Relaxed structures: I41/amd YPO4(110) on Pm-3m BaSnO3(100)

3 cells of YPO4(110) on 5 of BaSnO3(100), with [001] along [011]; the film is strained by +0.2% and −3.2% in the plane and +1.7% along its normal. The learned potential PET-MAD placed the film on the substrate, for up to three pairs of terminations. DFT then relaxed up to 6 Å on each side of the interface, with the rest of the substrate held and the rest of the film rigid, and the same atoms of each slab alone.

The interface (25 Ba, 171 O, 24 P, 25 Sn and 24 Y atoms), relaxed in r2SCAN+rVV10:
269
Lattice="4.1233 4.1233 0 -12.3698 8.2465 0 0 0 53.76" pbc="T T F"
O -2.065 2.06 7.042
O 2.059 2.06 7.042
O -6.188 6.183 7.042
O -2.065 6.183 7.042
O -6.188 10.307 7.042
Ba -4.122 4.122 7.166
Ba 0.001 4.122 7.166
Ba -12.368 8.245 7.166
Ba -8.245 8.245 7.166
Ba -4.122 8.245 7.166
Sn -2.063 2.059 9.081
O 0 2.06 9.102
Sn 2.061 2.059 9.081
O -2.061 4.122 9.103
O 2.062 4.122 9.103
O -8.246 6.183 9.102
Sn -6.186 6.183 9.081
O -4.123 6.183 9.102
Sn -2.063 6.183 9.081
O 0 6.183 9.102
O -10.308 8.245 9.103
O -6.184 8.245 9.103
O -2.061 8.245 9.103
O -8.247 10.306 9.102
Sn -6.186 10.306 9.081
O -2.063 2.062 11.152
O 2.061 2.062 11.152
Ba -4.126 4.12 11.181
Ba -0.003 4.12 11.181
Ba 4.121 4.12 11.181
O -6.186 6.185 11.152
O -2.063 6.185 11.152
Ba -8.249 8.244 11.181
Ba -4.126 8.244 11.181
O -6.186 10.309 11.152
Sn -2.062 2.062 13.215
O 0 2.062 13.215
Sn 2.062 2.062 13.215
O -6.185 4.123 13.215
O -2.062 4.123 13.215
O 2.062 4.123 13.215
O -8.247 6.185 13.215
Sn -6.185 6.185 13.215
O -4.123 6.185 13.215
Sn -2.062 6.185 13.215
O 0 6.185 13.215
O -10.308 8.246 13.215
O -6.185 8.246 13.215
O -8.246 10.308 13.215
Sn -6.185 10.308 13.215
Ba 0 0 15.277
O -2.062 2.062 15.277
O 2.062 2.062 15.277
Ba -4.123 4.123 15.277
Ba 0 4.123 15.277
O -6.185 6.185 15.277
O -2.062 6.185 15.277
Ba -8.246 8.246 15.277
Ba -4.123 8.246 15.277
O -6.185 10.308 15.277
Sn -2.062 2.062 17.338
O 0 2.062 17.338
Sn 2.062 2.062 17.338
O -6.185 4.123 17.338
O -2.062 4.123 17.338
O 2.062 4.123 17.338
O -8.247 6.185 17.338
Sn -6.185 6.185 17.338
O -4.123 6.185 17.338
Sn -2.062 6.185 17.338
O 0 6.185 17.338
O -10.308 8.246 17.338
O -6.185 8.246 17.338
O -8.246 10.308 17.338
Sn -6.185 10.308 17.338
Ba 0 0 19.4
O -2.062 2.062 19.4
O 2.062 2.062 19.4
Ba -4.123 4.123 19.4
Ba 0 4.123 19.4
O -6.185 6.185 19.4
O -2.062 6.185 19.4
Ba -8.246 8.246 19.4
Ba -4.123 8.246 19.4
O -6.185 10.308 19.4
O -0.002 2.06 21.447
O -6.154 4.115 21.441
O -2.051 4.116 21.448
O -8.244 6.163 21.432
Sn -6.179 6.184 21.445
O -4.124 6.215 21.416
Sn -2.059 6.177 21.45
O -10.319 8.251 21.424
Sn -2.057 2.059 21.47
Sn 2.052 2.055 21.478
O 2.07 4.114 21.489
O -0.001 6.188 21.487
O -6.215 8.266 21.465
O -8.243 10.299 21.495
Sn -6.185 10.325 21.453
Ba -4.116 8.251 23.417
O -2.069 2.024 23.54
Ba -4.096 4.119 23.527
Ba 4.081 4.112 23.548
O -2.205 6.09 23.509
O -6.17 6.192 23.481
Ba -8.242 8.255 23.506
O -6.048 10.491 23.54
Ba 0.018 4.124 23.576
O -10.315 10.257 23.562
O -6.089 8.231 25.149
O -2.142 8.272 25.134
O 0.012 2.026 25.262
O -8.317 10.274 25.325
O 0.068 6.209 25.395
Sn -6.191 6.186 25.532
Sn -1.976 6.288 25.521
Sn -6.269 10.201 25.537
Sn -2.017 2.16 25.607
O -2.025 4.247 25.681
Sn -10.346 10.202 25.665
O 2.063 4.125 26.112
O -8.115 6.404 26.124
O -10.301 8.071 26.118
O -4.278 6.012 26.184
O -2.313 7.082 27.441
O -5.987 9.494 27.485
O -1.388 2.121 27.659
O 1.251 2.148 27.703
O -4.005 3.341 27.941
O -8.474 9.364 27.892
Y -9.055 7.232 28.243
Y 1.988 4.205 28.446
Y -3.562 5.494 28.415
P -0.079 2.155 28.474
P -1.265 7.452 28.529
P -7.112 9.282 28.535
O -5.637 4.758 29.087
O -7.003 7.859 29.135
O -0.168 0.883 29.321
O -0.027 3.47 29.265
O -1.576 6.354 29.547
O -6.815 10.429 29.494
O -8.276 5.528 29.938
O -4.323 7.093 29.929
O 2.727 2.801 30.114
O 1.22 5.691 30.089
O -9.755 8.492 30.129
O -2.801 4.137 30.179
Y -6.309 6.307 30.844
P -4.232 8.376 30.796
P -2.834 2.826 30.968
Y -0.772 4.884 31.006
P -9.703 9.769 30.963
Y -7.633 11.835 31.008
O -5.5 8.316 31.675
O -2.957 8.405 31.669
O 1.386 1.479 31.812
O -1.535 2.857 31.791
O -8.447 9.823 31.842
O -4.071 2.752 31.871
O -4.785 5.552 32.534
O -7.756 7.039 32.542
O 0.71 4.168 32.563
O 3.247 4.297 32.571
O -2.236 5.662 32.587
O -10.299 6.931 32.58
Y -0.089 2.174 33.419
P 1.976 4.234 33.418
P -3.522 5.609 33.418
P -9.02 6.983 33.418
Y -1.463 7.672 33.419
Y -6.961 9.046 33.419
O 1.92 2.967 34.277
O -3.577 4.341 34.277
O 2.029 5.503 34.277
O -3.469 6.877 34.277
O -8.966 8.252 34.277
O -4.952 9.839 34.277
O 0.655 0.695 35.029
O -0.828 3.655 35.029
O -6.325 5.03 35.029
O -0.72 6.193 35.029
O -6.217 7.567 35.029
O -7.7 10.527 35.029
Y -2.835 2.862 35.886
P -0.776 4.924 35.887
P -6.273 6.299 35.887
Y -4.21 8.359 35.886
Y -9.707 9.734 35.886
P -7.648 11.797 35.887
O 3.452 3.497 36.742
O -2.046 4.872 36.742
O 0.492 4.977 36.746
O -7.544 6.246 36.742
O -5.005 6.352 36.746
O -10.503 7.726 36.746
O -1.356 2.12 37.497
O 1.183 2.227 37.498
O -4.314 3.601 37.498
O -2.73 7.618 37.497
O -8.228 8.992 37.497
O -5.689 9.099 37.498
P -0.086 2.173 38.354
Y 1.973 4.236 38.355
Y -3.525 5.611 38.355
Y -9.023 6.985 38.355
P -1.461 7.67 38.354
P -6.958 9.045 38.354
O -0.141 0.905 39.213
O -0.033 3.441 39.213
O -5.53 4.816 39.213
O -1.516 6.402 39.213
O -7.013 7.777 39.213
O -6.905 10.313 39.213
O 2.716 2.757 39.964
O -2.781 4.131 39.964
O 1.234 5.717 39.965
O -4.264 7.091 39.965
O -9.761 8.466 39.965
O -4.156 9.629 39.964
P -2.837 2.863 40.822
Y -0.774 4.923 40.822
Y -6.271 6.298 40.822
P -4.212 8.361 40.822
P -9.709 9.735 40.822
Y -7.646 11.795 40.822
O 1.393 1.428 41.684
O -4.105 2.803 41.684
O -1.571 2.922 41.688
O -5.479 8.301 41.684
O -2.946 8.42 41.688
O -8.443 9.794 41.688
O 0.703 4.167 42.43
O 3.244 4.307 42.428
O -4.795 5.541 42.43
O -2.253 5.681 42.428
O -10.292 6.915 42.43
O -7.751 7.056 42.428
Y -0.089 2.175 43.322
P 1.975 4.236 43.278
P -3.523 5.61 43.278
P -9.02 6.984 43.278
Y -1.463 7.672 43.322
Y -6.961 9.047 43.322
O 1.946 2.956 44.126
O -3.552 4.331 44.126
O 2.003 5.513 44.129
O -3.494 6.888 44.129
O -8.992 8.262 44.129
O -4.926 9.828 44.126
O 0.555 0.713 44.998
O -0.729 3.634 45
O -6.227 5.008 45
O -0.819 6.211 44.998
O -6.317 7.585 44.998
O -7.601 10.506 45
Y -2.837 2.862 45.672
Y -4.211 8.36 45.672
Y -9.709 9.734 45.672
P -0.775 4.924 45.902
P -6.273 6.298 45.902
P -7.647 11.796 45.902
O -2.05 4.696 46.709
O 0.499 5.154 46.71
O -7.547 6.07 46.709
O -4.999 6.528 46.71
O -10.497 7.902 46.71
O -8.922 11.568 46.709

The strained slab of I41/amd YPO4(110) alone (96 O, 24 P and 24 Y atoms), relaxed in r2SCAN+rVV10:
144
Lattice="4.1233 4.1233 0 -12.3698 8.2465 0 0 0 33.6" pbc="T T F"
O -1.355 1.942 7.223
O 1.19 2.397 7.225
O -4.308 3.772 7.225
O -2.73 7.44 7.223
O -8.228 8.815 7.223
O -5.682 9.27 7.225
P -0.083 2.17 8.034
P -1.458 7.668 8.033
P -6.955 9.042 8.034
Y 1.978 4.232 8.234
Y -3.519 5.607 8.234
Y -9.017 6.981 8.234
O -0.042 0.879 8.932
O -0.125 3.461 8.931
O -5.623 4.836 8.931
O -1.416 6.377 8.931
O -6.914 7.752 8.932
O -6.997 10.334 8.931
O 2.698 2.763 9.79
O -2.8 4.138 9.79
O 1.258 5.702 9.789
O -4.239 7.077 9.789
O -9.737 8.451 9.789
O -4.175 9.635 9.79
P -2.833 2.858 10.64
Y -0.77 4.919 10.603
Y -6.268 6.293 10.603
P -4.207 8.356 10.641
P -9.705 9.73 10.641
Y -7.642 11.791 10.604
O 1.394 1.415 11.492
O -4.104 2.789 11.491
O -1.561 2.926 11.491
O -5.478 8.287 11.492
O -2.936 8.424 11.491
O -8.433 9.798 11.491
O 0.71 4.172 12.236
O 3.249 4.291 12.236
O -4.788 5.546 12.235
O -2.249 5.665 12.236
O -10.286 6.921 12.236
O -7.746 7.04 12.236
Y -0.085 2.171 13.099
P 1.979 4.231 13.098
P -3.518 5.605 13.098
P -9.016 6.98 13.098
Y -1.46 7.669 13.099
Y -6.957 9.043 13.099
O 1.924 2.963 13.957
O -3.574 4.337 13.957
O 2.033 5.499 13.957
O -3.465 6.874 13.957
O -8.963 8.248 13.957
O -4.948 9.835 13.957
O 0.658 0.692 14.709
O -0.824 3.652 14.71
O -6.322 5.026 14.71
O -0.716 6.189 14.709
O -6.214 7.564 14.709
O -7.696 10.524 14.71
Y -2.832 2.858 15.566
P -0.772 4.921 15.566
P -6.27 6.295 15.566
Y -4.206 8.356 15.566
Y -9.704 9.73 15.566
P -7.644 11.793 15.566
O 3.455 3.494 16.422
O -2.042 4.868 16.422
O 0.496 4.974 16.426
O -7.54 6.243 16.422
O -5.002 6.348 16.426
O -10.499 7.723 16.426
O -1.352 2.117 17.177
O 1.187 2.223 17.178
O -4.311 3.598 17.178
O -2.726 7.615 17.177
O -8.224 8.989 17.177
O -5.685 9.095 17.178
P -0.082 2.169 18.034
Y 1.977 4.233 18.034
Y -3.521 5.607 18.034
Y -9.019 6.981 18.034
P -1.457 7.667 18.034
P -6.955 9.041 18.034
O -0.138 0.901 18.892
O -0.029 3.438 18.893
O -5.527 4.812 18.893
O -1.512 6.399 18.892
O -7.01 7.773 18.892
O -6.901 10.31 18.893
O 2.72 2.753 19.644
O -2.778 4.128 19.644
O 1.238 5.713 19.645
O -4.26 7.088 19.645
O -9.758 8.462 19.645
O -4.152 9.625 19.644
P -2.834 2.859 20.502
Y -0.77 4.92 20.502
Y -6.268 6.294 20.502
P -4.208 8.357 20.502
P -9.706 9.731 20.502
Y -7.642 11.792 20.502
O 1.397 1.425 21.364
O -4.101 2.799 21.364
O -1.567 2.919 21.367
O -5.476 8.297 21.364
O -2.942 8.416 21.367
O -8.44 9.791 21.367
O 0.707 4.163 22.11
O 3.248 4.303 22.107
O -4.791 5.537 22.11
O -2.25 5.678 22.107
O -10.289 6.912 22.11
O -7.747 7.052 22.107
Y -0.085 2.171 23.002
P 1.979 4.232 22.958
P -3.519 5.607 22.958
P -9.017 6.981 22.958
Y -1.46 7.669 23.002
Y -6.957 9.043 23.002
O 1.95 2.953 23.806
O -3.548 4.327 23.806
O 2.007 5.51 23.809
O -3.491 6.884 23.809
O -8.988 8.259 23.809
O -4.922 9.825 23.806
O 0.559 0.71 24.677
O -0.726 3.63 24.68
O -6.223 5.005 24.68
O -0.816 6.207 24.677
O -6.313 7.582 24.677
O -7.598 10.502 24.68
Y -2.833 2.859 25.352
Y -4.207 8.357 25.352
Y -9.705 9.731 25.352
P -0.771 4.92 25.582
P -6.269 6.295 25.582
P -7.644 11.792 25.582
O -2.046 4.692 26.389
O 0.502 5.15 26.39
O -7.544 6.067 26.389
O -4.995 6.525 26.39
O -10.493 7.899 26.39
O -8.918 11.565 26.389

The interface (25 Ba, 171 O, 24 P, 25 Sn and 24 Y atoms), relaxed in r2SCAN+rVV10:
269
Lattice="4.1233 4.1233 0 -12.3698 8.2465 0 0 0 53.76" pbc="T T F"
Sn -2.063 2.06 6.817
O -0.001 2.059 6.799
Sn 2.06 2.06 6.817
O -6.182 4.121 6.799
O -2.059 4.122 6.799
O 2.064 4.122 6.799
O -8.248 6.182 6.799
Sn -6.187 6.184 6.817
O -4.124 6.182 6.799
Sn -2.063 6.184 6.817
O -0.001 6.182 6.799
O -10.306 8.245 6.799
O -6.182 8.245 6.799
O -8.248 10.306 6.799
Sn -6.187 10.307 6.817
O -2.062 2.061 8.843
O 2.062 2.061 8.843
Ba -4.125 4.12 8.79
Ba -0.002 4.12 8.79
Ba 4.122 4.12 8.79
O -6.185 6.184 8.843
O -2.062 6.184 8.843
Ba -8.248 8.243 8.79
Ba -4.125 8.243 8.79
O -6.185 10.307 8.843
Sn -2.061 2.06 10.905
O 0.001 2.061 10.899
O -6.183 4.122 10.9
O -2.059 4.122 10.9
O 2.064 4.122 10.9
O -8.246 6.184 10.899
Sn -6.184 6.183 10.905
O -4.123 6.185 10.899
Sn -2.061 6.183 10.905
O 0.001 6.184 10.899
O -10.306 8.245 10.9
O -6.183 8.245 10.9
Sn -10.307 10.306 10.905
O -8.246 10.308 10.899
Sn -6.184 10.306 10.905
Ba 0 0 12.96
O -2.062 2.062 12.96
O 2.062 2.062 12.96
Ba -4.123 4.123 12.96
Ba 0 4.123 12.96
O -6.185 6.185 12.96
O -2.062 6.185 12.96
Ba -8.246 8.246 12.96
Ba -4.123 8.246 12.96
O -6.185 10.308 12.96
Sn -2.062 2.062 15.021
O 0 2.062 15.021
Sn 2.062 2.062 15.021
O -6.185 4.123 15.021
O -2.062 4.123 15.021
O 2.062 4.123 15.021
O -8.247 6.185 15.021
Sn -6.185 6.185 15.021
O -4.123 6.185 15.021
Sn -2.062 6.185 15.021
O 0 6.185 15.021
O -10.308 8.246 15.021
O -6.185 8.246 15.021
O -8.246 10.308 15.021
Sn -6.185 10.308 15.021
Ba 0 0 17.083
O -2.062 2.062 17.083
O 2.062 2.062 17.083
Ba -4.123 4.123 17.083
Ba 0 4.123 17.083
O -6.185 6.185 17.083
O -2.062 6.185 17.083
Ba -8.246 8.246 17.083
Ba -4.123 8.246 17.083
O -6.185 10.308 17.083
Sn -2.062 2.062 19.145
O 0 2.062 19.145
Sn 2.062 2.062 19.145
O -6.185 4.123 19.145
O -2.062 4.123 19.145
O 2.062 4.123 19.145
O -8.247 6.185 19.145
Sn -6.185 6.185 19.145
O -4.123 6.185 19.145
Sn -2.062 6.185 19.145
O 0 6.185 19.145
O -10.308 8.246 19.145
O -6.185 8.246 19.145
O -8.246 10.308 19.145
Sn -6.185 10.308 19.145
O -2.073 2.095 21.17
Ba -4.119 4.104 21.207
Ba -0.013 4.121 21.178
O -6.185 6.187 21.22
O -2.143 6.244 21.24
Ba -12.357 8.25 21.178
Ba -4.123 8.248 21.208
Ba -8.25 8.267 21.207
O -6.102 10.249 21.241
O -10.296 10.278 21.17
O 2.063 4.124 23.09
Sn -2.084 2.045 23.221
O 0 2.063 23.197
O -2.093 4.108 23.204
O -0.033 6.178 23.182
O -10.277 8.264 23.2
Sn -10.286 10.327 23.22
O -8.212 10.316 23.184
Sn -6.184 6.187 23.263
Sn -2.08 6.162 23.336
Sn -6.165 10.334 23.337
O -6.177 4.16 23.425
O -8.193 6.176 23.415
O -4.174 6.199 23.413
O -6.189 8.214 23.428
Ba -0.014 0.085 25.149
Ba 0.01 4.037 25.149
O -2.098 1.95 25.216
O 2.099 2.174 25.214
Ba -4.086 3.968 25.321
O -1.999 6.045 25.345
Ba -8.288 8.405 25.32
O -6.243 10.459 25.346
Ba -4.121 8.246 25.396
O -6.172 6.191 26.163
O -1.383 3.094 27.791
O 0.194 6.739 27.771
O -10.958 9.293 27.795
O -8.414 9.773 27.767
O -2.843 8.205 27.873
O -5.373 8.301 27.875
Y -6.17 6.191 28.305
P -2.652 2.807 28.603
P -9.687 9.58 28.604
P -4.108 8.253 28.726
Y -0.679 4.939 28.863
Y -7.536 11.569 28.863
O 1.487 5.611 29.445
O -9.701 10.897 29.448
O -2.729 4.062 29.521
O -8.111 5.443 29.542
O -4.227 6.941 29.543
O -9.607 8.322 29.52
O -0.025 0.781 30.329
O 0.058 3.357 30.328
O -5.443 4.712 30.294
O -6.895 7.673 30.294
O -1.428 6.296 30.368
O -6.786 10.212 30.368
P 0.016 2.069 31.175
Y 2.078 4.131 31.178
Y -3.486 5.532 31.162
Y -8.851 6.852 31.161
P -1.384 7.609 31.188
P -6.832 8.899 31.187
O -1.257 2.006 32.025
O 1.288 2.133 32.026
O -2.66 7.53 32.034
O -5.555 8.978 32.034
O -4.238 3.518 32.057
O -8.1 8.867 32.057
O -1.937 4.757 32.79
O 0.605 4.874 32.793
O -7.439 6.135 32.803
O -4.897 6.248 32.804
O -10.399 7.627 32.791
O -8.817 11.633 32.792
Y -2.734 2.757 33.655
P -0.67 4.817 33.655
P -6.168 6.191 33.655
Y -4.109 8.255 33.655
Y -9.607 9.629 33.655
P -7.542 11.689 33.655
O -0.725 3.549 34.513
O -6.223 4.923 34.513
O -0.617 6.085 34.514
O -6.114 7.46 34.514
O -11.612 8.834 34.514
O -7.597 10.421 34.513
O 2.024 2.863 35.266
O -3.473 4.238 35.266
O 2.132 5.401 35.265
O -3.365 6.775 35.265
O -8.863 8.15 35.265
O -4.848 9.735 35.266
Y 0.017 2.07 36.123
P 2.076 4.132 36.123
P -3.421 5.507 36.123
P -8.919 6.881 36.123
Y -1.358 7.567 36.123
Y -6.855 8.942 36.123
O 0.806 4.08 36.978
O 3.344 4.185 36.983
O -4.692 5.454 36.978
O -2.154 5.56 36.983
O -10.189 6.829 36.978
O -7.651 6.934 36.983
O -4.001 2.703 37.734
O -1.462 2.809 37.734
O -5.376 8.2 37.734
O -2.837 8.307 37.734
O -10.873 9.575 37.734
O -8.334 9.681 37.734
P -2.732 2.755 38.591
Y -0.673 4.819 38.591
Y -6.17 6.193 38.591
P -4.106 8.253 38.591
P -9.604 9.627 38.591
Y -7.545 11.691 38.591
O -2.678 4.024 39.449
O 1.336 5.611 39.449
O -4.161 6.985 39.449
O -9.659 8.359 39.449
O -4.053 9.521 39.449
O -9.55 10.896 39.449
O -0.037 0.802 40.202
O 0.071 3.339 40.201
O -5.427 4.714 40.201
O -1.412 6.299 40.202
O -6.91 7.674 40.202
O -6.801 10.211 40.201
P 0.015 2.071 41.059
Y 2.078 4.131 41.059
Y -3.419 5.506 41.059
Y -8.917 6.88 41.059
P -1.36 7.569 41.059
P -6.857 8.943 41.059
O -1.253 2.011 41.921
O 1.281 2.13 41.924
O -4.217 3.505 41.924
O -2.627 7.509 41.921
O -8.125 8.883 41.921
O -5.591 9.002 41.924
O -1.943 4.749 42.666
O 0.599 4.889 42.664
O -7.44 6.123 42.666
O -4.899 6.263 42.664
O -10.397 7.638 42.664
O -8.815 11.621 42.666
P -0.671 4.818 43.515
P -6.168 6.192 43.515
P -7.543 11.69 43.515
Y -2.734 2.757 43.559
Y -4.109 8.255 43.559
Y -9.607 9.629 43.559
O -0.7 3.539 44.363
O -6.197 4.913 44.363
O -0.642 6.096 44.365
O -6.14 7.47 44.365
O -11.638 8.845 44.365
O -7.572 10.411 44.363
O 2.123 2.842 45.236
O -3.375 4.216 45.236
O 2.033 5.419 45.234
O -3.465 6.793 45.234
O -8.963 8.168 45.234
O -4.749 9.714 45.236
Y 0.015 2.07 45.908
Y -1.359 7.568 45.908
Y -6.857 8.943 45.908
P 2.077 4.132 46.139
P -3.421 5.506 46.139
P -8.918 6.88 46.139
O 0.802 3.904 46.946
O 3.35 4.362 46.947
O -4.695 5.278 46.946
O -2.147 5.736 46.947
O -7.645 7.111 46.947
O -6.07 10.776 46.946
